Relaxed surfaces of GaAl2N3 (P3m1)

Miller indices refer to the conventional cell with roughly a = 3.1 Å, c = 15.2 Å. A slab's termination, or an adsorbate's site, needn't be the most stable one. Unless it was free, the lattice is the bulk crystal's, which may come from another functional.

A (10-10) slab (16 Al, 8 Ga and 24 N atoms), relaxed in r2SCAN with the first 24 atoms held:
48
Lattice="3.1319 0 0 0 15.1575 0 0 0 22.9809" pbc="T T F"
N 0 1.953 9.682
Al 0 5.149 9.682
N 0 7.045 9.682
Al 0 10.115 9.682
N 0 12.011 9.682
Ga 0 15.152 9.682
Ga 1.566 2.606 10.586
N 1.566 4.572 10.586
Al 1.566 7.632 10.586
N 1.566 9.528 10.586
Al 1.566 12.595 10.586
N 1.566 14.491 10.586
N 1.566 1.953 12.395
Al 1.566 5.149 12.395
N 1.566 7.045 12.395
Al 1.566 10.115 12.395
N 1.566 12.011 12.395
Ga 1.566 15.152 12.395
Ga 0 2.606 13.299
N 0 4.572 13.299
Al 0 7.632 13.299
N 0 9.528 13.299
Al 0 12.595 13.299
N 0 14.491 13.299
N 1.566 1.951 6.912
N 1.566 7.004 7.051
N 1.566 11.971 7.055
Ga 1.566 0.148 7.151
Al 1.566 5.257 7.223
Al 1.566 10.227 7.233
Ga 0 2.547 7.763
N 0 4.513 7.849
Al 0 7.589 7.806
Al 0 12.569 7.792
N 0 14.478 7.798
N 0 9.483 7.856
N 0 7.007 15.128
N 0 11.978 15.127
N 0 1.908 15.185
Al 0 5.11 15.17
Al 0 10.08 15.172
Ga 0 15.1 15.243
Ga 1.566 2.746 15.82
Al 1.566 7.751 15.756
Al 1.566 12.71 15.763
N 1.566 4.553 15.942
N 1.566 9.499 15.932
N 1.566 14.449 16.043

A (11-20) slab (28 Al, 14 Ga and 42 N atoms), relaxed in r2SCAN:
84
Lattice="5.4246 0 0 0 15.1575 0 0 0 23.3356" pbc="T T F"
N 1.787 1.923 6.865
N 3.637 14.446 6.893
N 3.602 4.533 7.014
N 1.815 7.01 7.04
N 3.613 9.48 7.04
N 1.819 11.952 7.033
Ga 1.992 0.1 7.089
Ga 3.447 2.708 7.097
Al 1.964 5.248 7.193
Al 3.455 7.719 7.211
Al 1.975 10.194 7.211
Al 3.443 12.69 7.182
Ga 0.897 2.571 8.441
Ga 4.533 15.134 8.435
N 4.516 1.931 8.476
N 0.901 4.534 8.536
Al 4.534 5.121 8.509
Al 0.887 7.619 8.523
Al 4.535 10.112 8.516
N 4.521 12.01 8.542
Al 0.891 12.595 8.494
N 0.915 14.493 8.481
N 4.524 7.016 8.558
N 0.897 9.511 8.563
N 1.795 1.949 10.073
Ga 3.616 2.587 10.091
N 3.625 4.552 10.104
Al 1.815 5.127 10.119
N 1.802 7.028 10.113
Al 3.608 7.625 10.128
N 3.62 9.527 10.113
Al 1.812 10.121 10.128
N 1.798 12.021 10.107
Al 3.609 12.603 10.118
N 3.634 14.501 10.076
Ga 1.814 15.149 10.092
N 4.517 1.943 11.668
Ga 0.91 2.583 11.668
N 0.904 4.547 11.668
Al 4.524 5.126 11.668
N 4.523 7.026 11.668
Al 0.901 7.621 11.668
N 0.899 9.52 11.668
Al 4.521 10.116 11.668
N 4.52 12.015 11.668
Al 0.901 12.603 11.668
N 0.91 14.498 11.668
Ga 4.517 15.145 11.668
Ga 3.616 2.587 13.244
N 3.625 4.552 13.231
Al 1.815 5.127 13.217
N 1.802 7.028 13.223
Al 3.608 7.625 13.208
N 3.62 9.527 13.223
Al 1.812 10.121 13.208
N 1.798 12.021 13.229
Al 3.609 12.603 13.218
Ga 1.814 15.149 13.243
N 1.795 1.949 13.263
N 3.634 14.501 13.26
N 0.901 4.534 14.8
Al 4.534 5.121 14.826
N 4.524 7.016 14.778
Al 0.887 7.619 14.813
N 0.897 9.511 14.772
Al 4.535 10.112 14.82
N 4.521 12.01 14.793
Al 0.891 12.595 14.841
N 4.516 1.931 14.859
Ga 0.897 2.571 14.895
N 0.915 14.493 14.854
Ga 4.533 15.134 14.9
Al 1.964 5.248 16.142
Al 3.455 7.719 16.124
Al 1.975 10.194 16.125
Ga 1.992 0.1 16.246
Ga 3.447 2.708 16.239
Al 3.443 12.69 16.154
N 3.602 4.533 16.322
N 1.815 7.01 16.296
N 3.613 9.48 16.295
N 1.819 11.952 16.302
N 3.637 14.446 16.442
N 1.787 1.923 16.47

A (10-11) slab (16 Al, 8 Ga and 24 N atoms), relaxed in r2SCAN with the first 20 atoms held:
48
Lattice="3.1319 0 0 1.5659 15.3982 0 0 0 25.0616" pbc="T T F"
N 1.566 3.704 10.428
Al 3.132 9.32 10.515
N 3.132 11.186 10.849
Al 1.566 6.717 10.967
N 1.566 8.583 11.301
Ga 3.132 14.278 11.402
N 1.566 0.808 11.747
Al 1.566 11.602 11.842
N 1.566 13.469 12.175
Al 1.566 3.953 12.31
N 1.566 5.821 12.644
Ga 3.132 1.291 12.752
N 3.132 3.226 13.098
Al 1.566 8.842 13.185
N 1.566 10.708 13.518
Al 3.132 6.239 13.637
N 3.132 8.105 13.971
Ga 1.566 13.8 14.072
N 3.132 0.33 14.417
Al 3.132 11.124 14.511
Al 1.566 4.956 7.273
N 1.566 6.748 7.369
N 3.132 4.253 7.779
Al 1.566 9.822 8.119
Al 3.132 7.124 8.248
N 1.566 11.577 8.252
N 3.132 9.001 8.62
Ga 1.566 14.857 8.968
N 3.132 1.263 9.094
Al 3.132 12.045 9.073
N 3.132 13.919 9.436
Al 3.132 4.417 9.65
Ga 1.566 1.812 9.981
N 3.132 6.299 10.018
N 3.132 12.963 14.836
Al 3.132 3.41 15.022
N 3.132 5.321 15.338
Ga 1.566 0.904 15.463
N 1.566 2.744 15.682
Al 3.132 8.328 15.913
Al 1.566 5.935 16.073
N 3.132 10.262 16.261
N 1.566 7.643 16.567
Ga 3.132 13.248 16.709
Al 1.566 10.859 17.014
N 3.132 15.175 17.172
N 1.566 12.584 17.587
Ga 1.566 14.915 18.226

A (11-21) slab (28 Al, 14 Ga and 42 N atoms), relaxed in r2SCAN with the first 32 atoms held:
84
Lattice="5.4246 0 0 2.7123 15.2381 0 0 0 24.6422" pbc="T T F"
N 3.616 4.226 10.354
Al 1.808 4.799 10.414
N 1.808 6.686 10.609
Al 3.616 7.27 10.669
N 3.616 9.156 10.864
Al 1.808 9.739 10.924
N 7.233 11.625 11.119
Al 3.616 12.207 11.179
N 3.616 14.093 11.374
Ga 7.233 14.75 11.442
N 4.52 1.46 11.643
Ga 0.904 2.109 11.71
N 0.904 4.065 11.912
Al 4.52 4.639 11.971
N 4.52 6.525 12.166
Al 6.329 7.109 12.227
N 6.329 8.995 12.421
Al 4.52 9.579 12.482
N 4.52 11.464 12.677
Al 6.329 12.046 12.737
N 6.329 13.932 12.931
Ga 4.52 14.589 12.999
N 1.808 1.299 13.201
Ga 3.616 1.948 13.268
N 3.616 3.904 13.47
Al 1.808 4.478 13.529
N 1.808 6.364 13.724
Al 3.616 6.948 13.784
N 3.616 8.834 13.979
Al 1.808 9.418 14.039
N 7.233 11.303 14.234
Al 3.616 11.885 14.294
N 1.704 2.965 6.798
Ga 3.525 2.846 7.077
N 3.769 4.667 7.274
Al 1.909 4.931 7.38
N 1.795 6.787 7.525
Al 3.421 7.52 7.741
N 3.582 9.324 7.788
Al 1.978 10.076 8.027
N 7.256 11.86 8.056
N 3.623 14.373 8.212
Al 3.448 12.584 8.285
N 4.479 1.767 8.388
Ga 0.896 2.507 8.445
Ga 7.396 15.131 8.456
N 0.868 4.391 8.917
Al 4.562 5 8.866
Al 6.33 7.359 9.037
N 4.525 6.857 9.096
N 6.326 9.273 9.306
Al 4.527 9.833 9.3
N 4.526 11.756 9.554
Al 6.316 12.345 9.567
N 6.327 14.258 9.774
Ga 4.522 14.935 9.805
N 1.772 1.629 10.014
Ga 3.592 2.296 10.11
N 3.631 13.763 14.559
Ga 7.242 14.424 14.576
N 4.523 1.112 14.806
Ga 0.914 1.747 14.9
N 0.896 3.722 15.04
Al 4.53 4.299 15.115
N 4.529 6.208 15.299
Al 6.328 6.769 15.368
N 6.328 8.673 15.553
Al 4.531 9.213 15.599
N 4.553 11.094 15.761
Al 6.311 11.698 15.818
N 6.295 13.586 16.102
Ga 3.429 1.752 16.239
Ga 4.487 14.329 16.267
N 1.779 0.962 16.415
Al 1.964 4.282 16.447
N 3.603 3.556 16.54
Al 3.451 6.766 16.704
N 1.822 6.027 16.796
Al 1.957 9.242 16.956
N 3.599 8.525 17.056
Al 3.575 11.563 17.219
N 7.264 11.023 17.295
N 3.708 13.293 17.725
Ga 7.305 13.494 17.682
